Relaxed structures from a DFT study of these cases:
- bis(ethylcyclopentadienyl)ruthenium adsorbed on a full inhibitor layer of bis(dimethylamino)dimethylsilane (bound by SiMe2(NMe2)2 + H* → SiC4H12N* + C2H7N; 3.1 per nm²) on amorphous Ta2O5 with 4.7 OH per nm²
- the reaction O-[C4H12NSi]* + Ru(EtCp)2 → O-Ru(EtCp)* + [C4H12NSi]EtCp (Ru(EtCp)2 = bis(ethylcyclopentadienyl)ruthenium) at a full inhibitor layer of bis(dimethylamino)dimethylsilane (bound by SiMe2(NMe2)2 + H* → SiC4H12N* + C2H7N; 3.1 per nm²) on amorphous Ta2O5 with 4.7 OH per nm²
- the reaction O-H* + Ru(EtCp)2 → O-Ru(EtCp)* + EtCpH (Ru(EtCp)2 = bis(ethylcyclopentadienyl)ruthenium) at a full inhibitor layer of bis(dimethylamino)dimethylsilane (bound by SiMe2(NMe2)2 + H* → SiC4H12N* + C2H7N; 3.1 per nm²) on amorphous Ta2O5 with 4.7 OH per nm²
- bis(ethylcyclopentadienyl)ruthenium adsorbed on a full inhibitor layer of bis(dimethylamino)dimethylsilane (bound by SiMe2(NMe2)2 + H* → SiC4H12N* + C2H7N; 3.1 per nm²), less one molecule per cell, on amorphous Ta2O5 with 4.7 OH per nm²
- the reaction O-[C4H12NSi]* + Ru(EtCp)2 → O-Ru(EtCp)* + [C4H12NSi]EtCp (Ru(EtCp)2 = bis(ethylcyclopentadienyl)ruthenium) at a full inhibitor layer of bis(dimethylamino)dimethylsilane (bound by SiMe2(NMe2)2 + H* → SiC4H12N* + C2H7N; 3.1 per nm²), less one molecule per cell, on amorphous Ta2O5 with 4.7 OH per nm²
- the reaction O-H* + Ru(EtCp)2 → O-Ru(EtCp)* + EtCpH (Ru(EtCp)2 = bis(ethylcyclopentadienyl)ruthenium) at a full inhibitor layer of bis(dimethylamino)dimethylsilane (bound by SiMe2(NMe2)2 + H* → SiC4H12N* + C2H7N; 3.1 per nm²), less one molecule per cell, on amorphous Ta2O5 with 4.7 OH per nm²

They can include metastable forms and reference structures, such as a clean host or a free molecule. Learned potentials proposed many of the starting structures, and made any amorphous part.

A slab (C19H53N3O66RuSi3Ta24), relaxed in r2SCAN+rVV10 with the first 49 atoms held:
169
Lattice="11.1278 0 0 -0.443 11.4116 0 0 0 32.5" pbc="T T F"
H 3.724 9.519 6
H 2.882 7.387 6.176
O 2.842 9.295 6.318
O 2.924 6.495 6.567
H 0.595 9.244 6.573
H 1.854 0.684 7.546
O 0.745 9.534 7.479
H 6.773 5.905 7.679
O 9.882 7.999 7.74
O 7.698 6.181 7.752
O 4.599 10.291 7.785
O 2.536 0.328 8.125
O 4.84 5.154 8.054
Ta 2.679 9.712 8.248
Ta 3.183 6.081 8.387
O 7.596 0.341 8.471
O 9.711 10.951 8.577
H 5.228 4.593 8.747
O 1.61 5.16 8.701
O 10.525 2.332 8.774
O 10.202 5.142 8.752
Ta 9.133 6.652 8.841
O 3.209 7.957 8.753
Ta 5.841 0.005 9.033
O 1.934 2.64 8.963
Ta 10.502 9.309 9.037
O 4.866 1.625 9.154
Ta 9.224 1.087 9.33
Ta 0.371 3.85 9.551
O 7.918 2.576 9.663
O 1.227 9.525 9.707
Ta 3.028 1.444 9.814
O 8.508 8.423 9.819
O 3.427 10.754 9.916
O -0.254 7.551 10.129
O 3.652 5.793 10.381
O 8.093 5.995 10.474
O 5.946 4.169 10.618
O 5.814 10.594 10.649
Ta 7.89 4.029 10.814
O 9.86 3.814 10.904
O 9.649 0.663 11.041
O 5.704 8.032 10.97
O 10.435 9.963 11.014
O 1.763 1.004 11.234
O 3.557 2.826 11.165
O 1.224 3.877 11.188
Ta 7.494 7.897 11.373
O 2.809 8.551 11.393
Ta 4.339 4.617 11.548
Ta 0.819 8.484 11.53
Ta 4.386 9.498 11.632
Ta 0.204 0.03 12.214
O 1.311 6.755 12.379
O 7.777 9.397 12.437
O -0.066 2.053 12.523
O 3.755 11.187 12.508
O 8.008 3.552 12.604
Ta 1.932 2.713 12.707
O 1.034 10.039 12.683
O 10.345 8.094 12.802
O 5.385 5.544 12.864
O 10.014 5.461 12.94
Ta 10.044 3.612 13.001
O 2.942 4.593 12.956
O 7.738 6.836 12.991
O 4.754 8.935 13.366
O 3.477 2.267 13.748
O 9.691 11.12 13.687
O 1.533 0.876 13.762
O 0.809 3.925 13.841
Ta 1.734 5.877 13.927
Ta 3.366 0.281 14.055
Ta 9.668 6.98 14.101
O 6.659 11.201 14.102
Ta 8.19 10.15 14.162
Ta 6.497 5.959 14.33
O 2.967 7.087 14.54
O 9.47 3.18 14.758
O 8.664 8.456 14.933
O 0.174 6.53 14.974
O 2.82 10.013 14.993
O 8.335 5.655 15.117
H 3.277 3.972 15.304
O 6.204 4.347 15.285
O 5.623 7.198 15.303
Ta 4.096 8.592 15.279
O 4.716 0.763 15.375
O 2.715 4.668 15.69
Ta 7.957 3.676 15.818
Ta 6.405 0.199 15.935
O 7.303 1.927 15.866
H -0.087 11.258 15.947
O 5.407 9.753 16.005
O 8.012 10.778 16.159
H 3.283 5.188 16.279
H -0.169 9.538 16.335
C -0.322 10.542 16.741
H 4.524 2.823 16.858
O 3.501 8.059 17.022
H 0.267 5.625 17.236
H 7.635 8.356 17.225
H 9.973 1.715 17.383
H 1.61 3.306 17.434
Si 9.092 10.8 17.407
H 0.413 10.683 17.538
O 8.38 3.922 17.563
O 6.109 0.42 17.831
H 2.577 1.045 17.784
H 2.906 10.877 17.787
C 4.786 2.916 17.916
H 9.122 7.687 17.927
H 5.749 3.425 17.968
H 5.83 6.477 18.004
C 0.32 5.004 18.121
C 8.237 8.314 18.133
C 9.435 1.112 18.156
H 8.386 1.396 18.242
C 1.04 3.758 18.23
C 3.239 0.391 18.359
H 4.034 3.547 18.398
Ru 10.109 3.452 18.507
Si 4.912 1.207 18.631
Si 3.49 7.891 18.649
N 8.59 9.654 18.583
H 5.551 9.29 18.833
H 1.053 7.457 18.852
H 7.651 7.815 18.91
H 1.439 9.174 18.94
H 5.726 5.052 19.043
C 5.452 6.103 18.959
N 4.002 6.264 19.031
H 9.954 1.141 19.12
H 2.737 0.142 19.299
C 1.758 8.18 19.262
C 10.785 5.229 19.368
C 0.847 3.236 19.544
C 4.68 9.079 19.458
H 10.142 6.063 19.61
H 4.215 10.035 19.697
H 5.971 6.639 19.77
H 1.24 2.3 19.912
H 10.112 9.032 19.942
C 9.193 9.637 19.902
H 7.144 0.116 20.01
C -0.039 4.117 20.245
H 9.443 10.647 20.234
N 5.365 1.172 20.29
H 3.743 4.612 20.298
H 2.393 5.748 20.282
C 3.48 5.674 20.253
H 1.694 8.146 20.353
H 5.038 8.653 20.402
H 8.487 9.218 20.63
C 6.613 0.652 20.797
H 3.609 2.168 20.847
H 7.266 1.452 21.183
H 3.888 6.144 21.166
C 4.537 1.796 21.291
H 9.903 1.905 21.47
C 10.577 3.958 21.639
H 5.993 11.359 21.622
H 9.582 4.41 21.696
H 5.035 2.655 21.767
H 4.264 1.09 22.089
C 10.528 2.515 22.126
H 0.397 2.071 22.156
H 0.089 4.55 22.306
H 10.111 2.461 23.132
